Relaxed point defects in LuNb11O29 (P1)

Each is one defect in a periodic cell, named by the atoms that it adds and removes. Nearby atoms may have rearranged, and its site needn't be the most stable one. Unless it was free, the lattice is the bulk crystal's, which may come from another functional.

O in place of one Lu atom (Lu2Nb33O88, charge +1), loosely relaxed in r2SCAN:
123
Lattice="2.0903 11.34 0.0003 -9.2098 7.5588 -0.081 3.8508 -2.663 14.5332" pbc="T T T"
O -4.22 4.688 0.949
O -5.484 10.765 0.947
O -2.732 2.443 0.966
O -6.186 7.003 0.989
O -3.513 8.459 0.972
O -1.336 10.047 0.968
O 1.097 11.529 1.008
O -2.845 12.257 1.011
O -4.803 14.575 0.978
O -0.301 3.908 1.061
O 0.428 7.807 1.088
Nb -6.004 5.019 1.321
O -1.937 6.227 1.26
Nb -5.295 8.789 1.339
O -7.501 9.168 1.255
Nb -7.699 11.174 1.275
Nb -4.633 12.577 1.323
O -6.873 12.976 1.25
O -6.103 16.789 1.284
Nb -2.27 4.367 1.404
Nb -1.557 8.093 1.43
Nb -6.993 14.979 1.422
Nb -8.413 7.411 1.458
Nb -0.859 11.891 1.451
O -5.361 8.791 3.142
O -4.722 12.586 3.12
O -3.96 16.364 3.133
O 1.58 3.562 3.212
O -2.326 4.223 3.196
O -1.561 8.262 3.215
O -0.845 11.9 3.231
O 0.734 -0.128 3.317
O 2.242 7.413 3.299
O -1.99 6.28 4.985
O -0.36 3.98 5.127
O -6.269 7.008 5.11
O -5.539 10.774 5.084
O -4.857 14.563 5.123
O 1.601 1.654 5.223
O -2.698 2.504 5.169
Nb 1.427 3.622 5.17
O -4.292 4.704 5.231
O 2.297 5.405 5.201
O -3.603 8.432 5.247
O -1.336 10.069 5.184
O -2.899 12.264 5.197
Nb -4.013 16.362 5.248
Nb -2.305 4.49 5.286
O 0.334 7.765 5.252
Nb -1.577 8.25 5.348
Nb -5.387 8.798 5.292
O 2.999 9.207 5.271
O 1.017 11.524 5.307
Nb -4.694 12.57 5.299
Nb -0.884 12.034 5.395
Nb 0.74 -0.153 5.502
Nb 2.137 7.399 5.469
O -4.171 16.405 7.136
O 1.457 3.621 7.179
O -2.198 4.446 7.215
O -5.6 8.873 7.167
O -4.892 12.571 7.167
O 0.859 -0.101 7.317
O 2.224 7.32 7.291
O -1.627 8.098 7.256
O -0.935 11.983 7.292
Nb 1.406 3.626 9.002
O -4.311 4.679 9.036
Nb -2.306 4.475 9.108
O -3.652 8.455 9.083
Nb -5.426 8.796 9.121
O -2.947 12.246 9.094
Nb -4.721 12.578 9.149
Nb -4.019 16.357 9.062
O -6.254 7.007 9.166
Nb -1.619 8.245 9.167
O 2.984 9.203 9.196
O -5.633 10.794 9.184
Nb -0.916 12.042 9.208
O -4.855 14.551 9.153
O 1.547 1.686 9.318
O -0.367 3.99 9.349
O 2.242 5.393 9.313
Nb 0.706 -0.167 9.425
O -2.642 2.51 9.435
Nb 2.104 7.417 9.405
O 0.283 7.783 9.38
O -1.306 10.051 9.381
O 0.967 11.519 9.401
O -1.969 6.253 9.462
O -4.023 16.373 11.121
O 0.977 -0.207 11.223
O 2.379 7.374 11.204
O -2.069 8.233 11.242
O -5.483 8.898 11.165
O -4.783 12.535 11.183
O -2.722 4.426 11.284
O -1.388 11.999 11.252
O 1.708 3.589 11.464
O -0.354 3.832 12.132
O 0.887 3.729 12.452
Nb -1.733 8.147 13.005
Nb 5.022 8.853 13.019
Nb -1.082 11.909 13.026
Nb 3.673 1.337 13.085
Nb -2.624 4.393 13.06
Nb 4.382 5.004 13.115
O 0.068 7.859 13.1
O 0.719 11.572 13.136
O 3.101 -0.57 13.317
Lu 0.67 -0.042 13.283
O 4.506 7.002 13.311
Lu 2.064 7.347 13.271
O 4.23 3.122 13.489
O -4.417 4.734 13.649
O -1.875 6.105 13.613
O 3.115 9.199 13.568
O -1.458 10.036 13.635
O -0.483 13.868 13.634
O 1.837 1.725 13.652
O 2.532 5.299 13.677
O -3.714 8.304 13.717
O -2.95 12.456 13.745

O in place of one Lu atom (Lu2Nb33O88, charge -1), loosely relaxed in r2SCAN:
123
Lattice="2.0903 11.34 0.0003 -9.2098 7.5588 -0.081 3.8508 -2.663 14.5332" pbc="T T T"
O -2.74 2.437 0.946
O -4.22 4.658 0.996
O -6.167 6.993 0.982
O -3.513 8.469 0.968
O -1.337 10.042 0.95
O -5.49 10.767 0.977
O 1.108 11.524 1.004
O -2.846 12.244 1.02
O -4.802 14.56 0.987
O -0.282 3.9 1.066
O 0.426 7.789 1.09
Nb -6.003 5.009 1.305
O -1.958 6.226 1.269
Nb -5.297 8.786 1.326
O -7.495 9.164 1.27
Nb -4.633 12.57 1.32
O -6.866 12.975 1.272
O -6.118 16.773 1.288
Nb -2.245 4.353 1.377
Nb -8.393 7.398 1.408
Nb -1.561 8.083 1.399
Nb -7.686 11.161 1.383
Nb -0.851 11.885 1.414
Nb -6.992 14.967 1.41
O -5.35 8.787 3.132
O -4.719 12.579 3.123
O -4.004 16.368 3.12
O -2.262 4.203 3.176
O -1.544 8.268 3.19
O -0.832 11.902 3.202
O 0.767 -0.144 3.283
O 1.531 3.584 3.279
O 2.243 7.401 3.295
O -1.99 6.289 4.965
O -2.706 2.506 5.143
O -6.253 7.004 5.1
O -5.545 10.774 5.098
O -4.847 14.555 5.113
O 1.621 1.643 5.213
O -0.357 3.983 5.197
O -4.285 4.703 5.153
O 2.314 5.406 5.219
O 0.34 7.757 5.235
O -3.588 8.453 5.224
O 3.006 9.204 5.244
O -1.31 10.072 5.15
O -2.891 12.248 5.176
Nb -3.998 16.358 5.236
Nb -2.279 4.487 5.268
Nb -1.573 8.253 5.319
Nb -5.386 8.797 5.294
O 1.028 11.537 5.272
Nb -4.691 12.569 5.288
Nb 1.441 3.618 5.387
Nb 2.147 7.396 5.443
Nb -0.879 12.036 5.37
Nb 0.751 -0.156 5.454
O -4.147 16.392 7.118
O -2.302 4.47 7.188
O -1.6 8.139 7.233
O -5.568 8.854 7.159
O -4.86 12.567 7.156
O 0.865 -0.122 7.276
O 1.463 3.598 7.262
O 2.234 7.342 7.268
O -0.92 11.993 7.27
O -4.321 4.652 9.016
Nb -2.297 4.505 9.104
O -6.231 6.996 9.145
O -3.626 8.496 9.055
Nb -5.408 8.795 9.145
O -2.929 12.256 9.081
Nb -4.712 12.576 9.148
O -4.851 14.546 9.134
Nb -4.008 16.349 9.071
O -0.398 4.054 9.202
Nb -1.601 8.269 9.152
O 2.99 9.195 9.161
O -5.607 10.786 9.186
Nb -0.902 12.065 9.198
O 1.592 1.655 9.281
Nb 1.412 3.612 9.271
O 2.277 5.402 9.276
O 0.291 7.772 9.348
O 0.988 11.541 9.35
Nb 0.724 -0.179 9.381
O -2.634 2.527 9.427
O -2.014 6.301 9.411
Nb 2.117 7.4 9.378
O -1.276 10.072 9.379
O -3.983 16.35 11.113
O 0.975 -0.238 11.18
O -2.71 4.49 11.247
O 2.384 7.399 11.177
O -2.028 8.244 11.234
O -5.448 8.86 11.159
O -4.776 12.539 11.161
O 1.175 3.556 11.273
O -1.344 12.009 11.25
O 0.273 4.487 11.914
O -0.508 3.719 12.797
Nb -2.425 4.346 13.002
Nb -1.745 8.142 13.013
Nb 5.12 8.822 13.032
Nb -1.065 11.91 13.036
Nb 3.698 1.32 13.104
Nb 4.372 4.998 13.107
O 0.068 7.873 13.145
Lu 0.707 -0.042 13.244
Lu 2.076 7.342 13.245
O 0.734 11.553 13.165
O 3.122 -0.591 13.293
O 4.513 6.989 13.296
O 4.232 3.12 13.463
O -1.917 6.148 13.618
O 3.152 9.189 13.573
O 1.886 1.704 13.68
O -4.375 4.696 13.655
O 2.549 5.287 13.683
O -3.703 8.326 13.736
O -1.451 10.034 13.656
O -2.961 12.419 13.747
O -0.564 13.828 13.674

O in place of one Lu atom (Lu2Nb33O88, charge -3), loosely relaxed in r2SCAN:
123
Lattice="2.0903 11.34 0.0003 -9.2098 7.5588 -0.081 3.8508 -2.663 14.5332" pbc="T T T"
O -1.421 10.035 0.941
O -2.816 2.442 0.952
O -4.288 4.65 1.007
O -6.242 7.001 0.962
O -3.582 8.5 1.035
O -5.569 10.791 0.995
O 1.029 11.523 1.045
O -2.918 12.25 0.99
O -4.871 14.566 0.989
O -0.347 3.949 1.089
O 0.318 7.782 1.075
Nb -5.38 8.8 1.304
O -7.603 9.191 1.27
Nb -4.699 12.589 1.303
O -6.932 12.997 1.267
Nb -3.98 16.353 1.283
O -6.205 16.767 1.258
Nb -2.307 4.362 1.41
O -2.068 6.253 1.38
Nb -8.453 7.402 1.367
Nb -7.757 11.18 1.416
Nb -0.927 11.891 1.394
Nb -7.084 14.98 1.382
Nb -1.636 8.108 1.492
O -5.462 8.799 3.114
O -4.746 12.587 3.116
O -4.067 16.378 3.1
O 0.793 -0.176 3.249
O -2.274 4.162 3.198
O -0.928 11.887 3.19
O 1.491 3.602 3.29
O 2.159 7.421 3.266
O -1.554 8.302 3.251
O -1.985 6.262 4.997
O -4.282 4.701 5.105
O -6.263 6.99 5.096
O -3.602 8.422 5.14
O -5.545 10.77 5.091
O 1.022 11.528 5.138
O -4.854 14.552 5.074
O 1.62 1.626 5.231
O -2.744 2.484 5.188
O 2.308 5.416 5.192
O 3.006 9.183 5.22
O -1.346 10.037 5.205
O -2.904 12.233 5.209
Nb -3.988 16.344 5.225
O -0.366 3.947 5.262
O 0.323 7.753 5.264
Nb -5.396 8.785 5.269
Nb -4.703 12.569 5.264
Nb 0.742 -0.17 5.405
Nb -2.262 4.444 5.355
Nb 2.139 7.388 5.437
Nb -1.598 8.202 5.396
Nb -0.875 11.99 5.354
Nb 1.457 3.611 5.484
O -5.495 8.826 7.128
O -4.916 12.616 7.129
O -4.098 16.345 7.101
O 0.767 -0.182 7.221
O -2.311 4.45 7.234
O -0.796 11.881 7.242
O 1.573 3.625 7.278
O 2.235 7.337 7.259
O -1.658 8.103 7.276
O -2.886 12.175 8.879
O -4.296 4.608 9.036
O 1.65 1.57 9.091
O -6.175 6.959 9.116
O -3.605 8.496 9.06
Nb -5.395 8.774 9.131
O 3.052 9.196 9.071
Nb -4.656 12.544 9.103
O -4.839 14.531 9.143
Nb -3.969 16.318 9.072
Nb -2.237 4.443 9.223
Nb -1.584 8.209 9.217
O -5.539 10.773 9.18
Nb -0.878 11.992 9.171
Nb 0.767 -0.185 9.347
O -0.374 4.013 9.293
O 0.294 7.682 9.27
Nb 2.159 7.4 9.385
O -1.236 10.016 9.446
O 1.017 11.524 9.369
O -0.572 13.801 9.354
Nb 1.474 3.563 9.533
O 2.343 5.416 9.466
O -2.04 6.275 9.452
O -5.447 8.798 11.141
O -4.407 12.548 11.085
O -3.979 16.323 11.122
O 1.002 -0.239 11.157
O 1.494 3.168 11.224
O -2.621 4.363 11.223
O 2.298 7.768 11.153
O -1.38 12.011 11.219
O -2.062 8.205 11.257
O 2.368 5.36 12.316
Nb -2.25 4.315 13.038
Nb 4.37 5.022 12.99
Nb 5.097 8.819 13.043
Nb -1.091 11.923 13.009
Nb 3.636 1.335 13.084
Nb -1.803 8.135 13.05
O 0.707 11.531 13.11
Lu 0.681 -0.045 13.218
O -0.533 4.045 13.161
Lu 2.032 7.344 13.212
O 0.013 7.853 13.178
O 3.064 -0.591 13.276
O 4.108 3.172 13.349
O 4.395 6.972 13.326
O 3.102 9.194 13.604
O 1.836 1.689 13.724
O -4.473 4.694 13.685
O -2.093 6.249 13.687
O -3.784 8.421 13.731
O -1.481 10.043 13.67
O -3.018 12.387 13.705
O -0.656 13.78 13.682
O 2.424 5.164 13.757

O in place of one Lu atom (Lu2Nb33O88, charge -2, atomic moments summing to 0.9 μB), loosely relaxed in r2SCAN:
123
Lattice="2.0903 11.34 0.0003 -9.2098 7.5588 -0.081 3.8508 -2.663 14.5332" pbc="T T T"
O -1.417 9.996 0.912
O -2.796 2.422 0.973
O -4.291 4.633 1
O -6.25 6.991 0.96
O 0.309 7.786 1.022
O -5.583 10.784 0.997
O 1.019 11.481 1.023
O -2.919 12.229 0.993
O -4.887 14.558 0.987
O -0.359 3.927 1.087
O -3.581 8.479 1.051
O -2.036 6.252 1.308
Nb -5.384 8.79 1.308
O -7.615 9.181 1.273
Nb -4.706 12.578 1.289
O -6.947 12.996 1.267
Nb -3.985 16.342 1.287
O -6.206 16.751 1.262
Nb -2.315 4.362 1.411
Nb -8.462 7.39 1.375
Nb -7.771 11.169 1.426
Nb -0.931 11.875 1.393
Nb -7.1 14.972 1.398
Nb -1.634 8.099 1.521
O -5.473 8.799 3.115
O -4.763 12.586 3.101
O -4.061 16.375 3.102
O -2.286 4.214 3.2
O -0.916 11.851 3.185
O 0.775 -0.179 3.255
O 1.484 3.607 3.3
O 2.1 7.431 3.273
O -1.531 8.272 3.275
O -1.993 6.265 5.041
O -4.283 4.695 5.132
O -6.265 6.994 5.09
O -3.607 8.431 5.15
O -5.545 10.776 5.095
O -4.859 14.561 5.057
O 1.617 1.639 5.234
O -2.727 2.485 5.153
O 2.308 5.423 5.19
O 3 9.191 5.234
O -1.349 10.04 5.213
O 1.026 11.523 5.162
O -2.9 12.245 5.177
Nb -4.697 12.577 5.232
Nb -3.988 16.349 5.228
O -0.361 3.956 5.267
O 0.318 7.756 5.31
Nb -5.401 8.79 5.272
Nb -0.872 11.996 5.349
Nb 0.746 -0.163 5.421
Nb -2.263 4.444 5.373
Nb 2.136 7.395 5.447
Nb -1.603 8.21 5.424
Nb 1.457 3.621 5.488
O -5.525 8.817 7.135
O -4.896 12.634 7.105
O -4.112 16.353 7.107
O 0.804 -0.145 7.241
O -0.799 11.909 7.238
O 1.579 3.654 7.295
O -2.287 4.42 7.254
O 2.261 7.34 7.267
O -1.669 8.124 7.3
O -2.868 12.205 8.869
O -4.279 4.645 9.034
O -6.194 6.979 9.122
O -3.602 8.486 9.076
Nb -5.382 8.791 9.128
O 3.047 9.2 9.099
O -5.511 10.78 9.134
Nb -4.642 12.563 9.054
O -4.818 14.543 9.149
Nb -3.958 16.339 9.069
O 1.628 1.622 9.198
Nb -2.236 4.452 9.239
Nb -1.574 8.227 9.233
Nb -0.87 12.005 9.165
O 0.312 7.717 9.279
Nb 0.767 -0.182 9.361
O -0.355 4.004 9.358
O 2.358 5.425 9.388
Nb 2.168 7.409 9.371
O 1.022 11.513 9.356
O -0.542 13.805 9.381
Nb 1.488 3.595 9.495
O -1.986 6.273 9.455
O -1.234 10.031 9.464
O -5.458 8.8 11.143
O -4.4 12.517 11.062
O -3.971 16.327 11.121
O 0.99 -0.24 11.172
O -2.642 4.377 11.23
O 2.32 7.684 11.166
O -1.368 12.017 11.222
O 1.692 3.42 11.267
O -2.077 8.201 11.262
O 2.214 5.227 12.284
Nb -2.254 4.308 13.04
Nb 4.454 4.988 12.959
Nb 5.091 8.796 13.039
Nb -1.061 11.912 13.004
Nb 3.623 1.319 13.082
O -0.536 4.038 13.142
Nb -1.834 8.131 13.056
O 0.719 11.492 13.106
Lu 0.69 -0.065 13.236
O 4.326 6.939 13.233
Lu 1.993 7.378 13.21
O -0.011 7.865 13.197
O 3.054 -0.614 13.267
O 4.086 3.167 13.339
O 3.086 9.176 13.609
O 1.824 1.679 13.707
O -4.489 4.655 13.68
O 2.435 5.155 13.664
O -2.103 6.24 13.691
O -3.797 8.417 13.737
O -1.501 10.043 13.668
O -3.016 12.391 13.686
O -0.647 13.764 13.678

O in place of one Nb atom (Lu3Nb32O88, charge -1), loosely relaxed in r2SCAN:
123
Lattice="2.0903 11.34 0.0003 -9.2098 7.5588 -0.081 3.8508 -2.663 14.5332" pbc="T T T"
O -5.248 10.737 0.845
O -6.192 6.98 0.928
O -4.782 14.584 0.927
O -2.647 2.469 1.014
O -0.2 3.945 0.972
O -4.255 4.728 0.959
O 0.348 7.771 1.039
O -3.581 8.299 0.955
O -1.428 10.043 0.976
O 1.045 11.541 1.03
O -2.835 12.396 0.985
O -1.924 6.2 1.054
Nb -5.418 8.854 1.303
O -7.479 9.097 1.337
Nb -4.736 12.56 1.298
O -6.761 13.076 1.262
Nb -4.026 16.377 1.317
O -6.121 16.761 1.274
Nb -8.426 7.453 1.423
Nb -1.633 8.139 1.442
Nb -0.934 11.901 1.437
Nb -7.048 14.949 1.41
Nb -2.412 4.354 1.462
O 0.861 3.809 1.801
O 0.561 3.969 3.004
O -5.345 8.836 3.123
O -4.719 12.543 3.12
O -3.995 16.359 3.127
O -2.293 4.325 3.24
O -1.598 8.162 3.224
O -0.89 11.888 3.22
O 0.726 -0.215 3.31
O 2.164 7.452 3.303
O 1.605 1.67 5.122
O -2.706 2.492 5.121
O 2.279 5.382 5.134
O -1.956 6.248 5.117
O -6.243 7 5.077
O -5.588 10.78 5.064
O -4.842 14.546 5.08
O -4.267 4.691 5.219
O -3.588 8.433 5.21
Nb -5.379 8.782 5.216
O -1.304 10.05 5.152
O -2.898 12.224 5.187
Nb -4.686 12.568 5.209
O -0.337 3.916 5.274
O 0.339 7.757 5.273
O 3.019 9.193 5.267
O 1.026 11.531 5.288
Nb -3.982 16.348 5.259
Nb 0.755 -0.162 5.426
Nb -2.251 4.44 5.409
Nb 2.148 7.391 5.415
Nb -1.572 8.227 5.387
Nb -0.875 12.011 5.383
Nb 1.48 3.605 5.56
O -5.578 8.863 7.099
O -4.885 12.579 7.105
O -4.147 16.384 7.124
O 2.281 7.3 7.243
O 0.899 -0.112 7.25
O 1.533 3.608 7.333
O -2.238 4.373 7.294
O -1.6 8.147 7.264
O -0.915 11.978 7.271
O -4.284 4.665 8.995
O -3.595 8.45 8.983
Nb -5.377 8.785 9.05
O -2.906 12.236 9.009
Nb -4.688 12.567 9.046
O -6.206 6.986 9.123
O -5.524 10.771 9.15
O -4.812 14.547 9.122
Nb -3.972 16.344 9.085
O 1.625 1.641 9.224
Nb -2.265 4.465 9.237
Nb -1.581 8.251 9.208
O 3.021 9.199 9.153
Nb -0.887 12.032 9.207
O 2.318 5.397 9.259
Nb 2.153 7.398 9.337
O 0.327 7.764 9.297
O 1.016 11.531 9.317
Nb 0.757 -0.168 9.358
O -0.363 3.98 9.443
O -1.917 6.262 9.435
O -1.229 10.05 9.42
O -2.608 2.481 9.467
Nb 1.468 3.604 9.492
O 2.409 7.4 11.146
O -5.355 8.801 11.088
O -4.657 12.576 11.129
O -3.954 16.355 11.132
O 0.988 -0.202 11.175
O -2.833 4.465 11.237
O -2.026 8.212 11.215
O -1.391 11.992 11.232
O 1.718 3.519 11.285
O -0.637 3.981 12.949
Nb 3.841 1.256 13.015
Nb -2.426 4.354 13.004
Nb 4.444 5.039 13.04
O 0.092 7.778 12.995
Nb -1.708 8.131 13.01
O 0.795 11.658 13.024
Nb -1.017 11.922 13.007
Nb 5.141 8.832 13.055
O 3.096 -0.56 13.243
Lu 0.717 -0.101 13.242
Lu 2.096 7.435 13.2
O 3.804 3.207 13.281
Lu 1.361 3.641 13.337
O 4.466 6.999 13.259
O -3.672 8.488 13.528
O 2.473 5.401 13.629
O -2.066 6.225 13.62
O 3.171 9.203 13.632
O -1.344 10.036 13.604
O -0.698 13.816 13.625
O -4.435 4.712 13.707
O -3.022 12.317 13.69
O 1.854 1.618 13.767

O in place of one Nb atom (Lu3Nb32O88, charge -3), loosely relaxed in r2SCAN:
123
Lattice="2.0903 11.34 0.0003 -9.2098 7.5588 -0.081 3.8508 -2.663 14.5332" pbc="T T T"
O -0.421 3.887 0.842
O -6.203 6.957 0.943
O -5.266 10.726 0.871
O -2.796 2.421 0.964
O -4.285 4.63 0.956
O -2.068 6.216 0.953
O 0.317 7.759 1.044
O -3.618 8.393 0.978
O -1.407 10.016 0.983
O 1.063 11.537 1.006
O -2.859 12.289 0.98
O -4.893 14.543 0.96
O -6.188 16.764 1.229
O -7.488 9.093 1.302
Nb -4.676 12.522 1.307
Nb -3.961 16.333 1.254
Nb -2.186 4.279 1.356
Nb -8.396 7.464 1.407
Nb -1.717 8.089 1.417
Nb -5.472 8.863 1.399
Nb -0.87 11.869 1.42
Nb -7.083 15.041 1.446
O -6.893 12.984 1.45
O 1.326 4.868 2.552
O -7.34 11.342 3.143
O -4.676 12.575 3.134
O -4.036 16.356 3.093
O -2.223 4.313 3.175
O -1.625 8.109 3.206
O -5.357 8.823 3.185
O -0.843 11.884 3.206
O 0.751 -0.214 3.296
O 2.131 7.52 3.32
O 1.658 1.649 5.147
O -2.69 2.475 5.096
O -0.321 3.958 5.124
O -4.258 4.695 5.131
O -1.956 6.263 5.098
O -6.225 6.998 5.099
O -1.273 10.046 5.093
O -4.823 14.573 5.074
O 2.358 5.462 5.242
O -3.564 8.439 5.243
O 3.039 9.208 5.242
O -5.49 10.787 5.157
O -2.867 12.233 5.177
Nb -4.664 12.582 5.215
Nb -3.965 16.365 5.161
Nb 1.495 3.618 5.315
Nb -2.233 4.44 5.258
O 0.336 7.74 5.302
O 1.05 11.542 5.279
Nb 0.782 -0.164 5.407
Nb -1.581 8.232 5.363
Nb -5.37 8.799 5.398
Nb -0.859 12 5.368
Nb 2.158 7.407 5.454
O -4.804 12.656 7.12
O -4.121 16.374 7.09
O 0.889 -0.142 7.239
O 1.569 3.647 7.173
O -2.291 4.352 7.184
O -5.53 8.803 7.205
O 2.279 7.43 7.279
O -1.618 8.178 7.264
O -0.929 11.952 7.263
O -4.307 4.665 8.998
O -2.923 12.215 9.034
Nb -4.709 12.576 9.048
Nb -4.008 16.357 9.004
Nb -2.306 4.444 9.107
O 2.314 5.432 9.147
O -3.627 8.46 9.113
O -5.535 10.783 9.129
O 1.618 1.637 9.195
O -0.402 3.947 9.215
O -6.232 6.983 9.163
Nb -1.631 8.234 9.198
O 3.007 9.198 9.175
Nb -0.919 12.013 9.202
O -4.824 14.555 9.153
Nb 0.738 -0.168 9.335
Nb 1.434 3.617 9.26
O 0.296 7.742 9.339
O 0.995 11.542 9.284
O -1.945 6.24 9.369
Nb 2.122 7.396 9.361
Nb -5.413 8.797 9.37
O -1.233 10.034 9.418
O -0.563 13.815 9.442
O 1.609 3.675 11.089
O -4.677 12.56 11.144
O -3.957 16.326 11.118
O 0.915 -0.212 11.151
O -2.736 4.44 11.205
O 2.397 7.365 11.169
O -1.993 8.185 11.24
O -5.477 8.819 11.239
O -1.424 11.971 11.243
Nb -2.443 4.354 12.988
O 0.119 7.912 13.028
Nb -1.708 8.103 13.037
Nb 5.134 8.804 13.017
Nb -1.097 11.893 13.028
O -0.67 3.924 13.066
Nb 4.406 5.014 13.052
O 0.691 11.523 13.051
O 3.04 -0.59 13.213
Lu 1.362 3.621 13.159
Lu 2.084 7.414 13.228
Lu 2.717 11.185 13.216
O 3.727 3.185 13.255
O 4.477 6.963 13.268
Nb 3.78 1.218 13.39
O -3.662 8.458 13.548
O 1.63 1.617 13.603
O 2.449 5.383 13.623
O -2.05 6.215 13.579
O 3.175 9.159 13.611
O -0.738 13.773 13.624
O -4.426 4.706 13.672
O -1.459 10.027 13.708
O -3.084 12.224 13.732

O in place of one Nb atom (Lu3Nb32O88, charge -5), loosely relaxed in r2SCAN:
123
Lattice="2.0903 11.34 0.0003 -9.2098 7.5588 -0.081 3.8508 -2.663 14.5332" pbc="T T T"
O -4.867 10.661 0.598
O -0.374 3.994 0.884
O -2.061 6.242 0.93
O -6.233 6.998 0.934
O -1.498 10.046 0.937
O -4.847 14.586 0.928
O -2.733 2.467 0.961
O -4.276 4.675 0.984
O 0.3 7.796 0.975
O 0.989 11.513 0.986
O -3.708 8.372 1.131
O -2.958 12.41 1.106
O -7.608 9.068 1.233
O -6.868 13.136 1.241
O -6.193 16.774 1.241
Nb -6.062 5.023 1.263
Nb -2.19 4.326 1.372
Nb -8.524 7.415 1.408
Nb -1.852 8.137 1.408
Nb -1.146 11.952 1.407
Nb -5.04 12.468 1.408
Nb -7.126 15.017 1.416
Nb -5.651 9.016 1.484
O -6.268 10.928 2.306
O -4.049 16.373 3.125
O -2.237 4.357 3.19
O -1.629 8.14 3.208
O -5.451 8.627 3.239
O -7.293 11.118 3.24
O -0.939 11.895 3.208
O -4.682 12.792 3.201
O 0.685 -0.195 3.318
O 2.104 7.489 3.32
O -2.676 2.488 5.073
O -0.324 3.965 5.138
O -4.261 4.687 5.15
O -1.959 6.263 5.116
O -1.291 10.057 5.121
O 1.643 1.607 5.246
O 2.339 5.453 5.247
O -6.251 6.972 5.179
O 3.028 9.2 5.239
O -5.442 10.774 5.155
O -2.871 12.252 5.221
Nb -4.667 12.585 5.221
O -4.848 14.593 5.173
Nb -3.971 16.357 5.16
Nb 1.504 3.616 5.262
Nb -2.238 4.441 5.294
O 0.322 7.751 5.291
O -3.57 8.426 5.268
O 1.028 11.545 5.3
Nb -0.862 12.01 5.333
Nb 0.771 -0.167 5.413
Nb 2.146 7.412 5.432
Nb -1.591 8.235 5.351
Nb -5.383 8.786 5.405
O 1.621 3.589 7.143
O -4.816 12.648 7.141
O -4.104 16.383 7.126
O -2.327 4.352 7.21
O -5.544 8.801 7.213
O 0.826 -0.204 7.259
O 2.224 7.436 7.274
O -1.595 8.167 7.268
O -0.934 11.988 7.261
Nb -4.021 16.364 9.02
O -4.308 4.687 9.057
O 2.294 5.431 9.115
O -3.641 8.463 9.054
O -5.541 10.785 9.146
O -2.932 12.219 9.064
Nb -4.722 12.582 9.071
O -4.825 14.558 9.14
O 1.617 1.628 9.178
Nb 1.43 3.623 9.198
O -0.407 3.95 9.163
Nb -2.32 4.447 9.154
O -6.247 6.991 9.178
Nb -1.656 8.243 9.209
O 2.997 9.196 9.195
Nb -0.93 12.017 9.191
Nb 0.729 -0.16 9.334
O 0.992 11.563 9.305
O -1.918 6.242 9.376
Nb 2.105 7.405 9.359
O 0.286 7.765 9.41
Nb -5.419 8.799 9.392
O -1.225 10.043 9.405
O -0.561 13.821 9.46
O 1.581 3.643 11.041
O 2.468 7.306 11.146
O 0.921 -0.213 11.155
O -2.7 4.45 11.241
O -2.145 8.217 11.204
O -4.717 12.595 11.156
O -3.998 16.364 11.155
O -5.447 8.819 11.251
O -1.392 11.973 11.258
O 0.142 7.873 12.592
Nb -2.423 4.382 13.047
Nb -1.629 8.112 12.972
O 0.741 11.614 13.034
Lu 1.385 3.633 13.113
O -0.637 3.997 13.096
Nb 4.39 5.06 13.084
Nb 5.101 8.844 13.064
Nb -1.06 11.9 13.054
O 3.744 3.211 13.233
Lu 2.048 7.446 13.193
Lu 2.746 11.24 13.218
O 3.054 -0.546 13.256
O 4.403 7.01 13.253
Nb 3.83 1.252 13.464
O -3.61 8.49 13.542
O 1.658 1.653 13.617
O 2.392 5.416 13.619
O -2.067 6.259 13.577
O 3.105 9.206 13.63
O -1.394 10.021 13.633
O -0.708 13.81 13.635
O -4.457 4.696 13.656
O -3.067 12.325 13.672
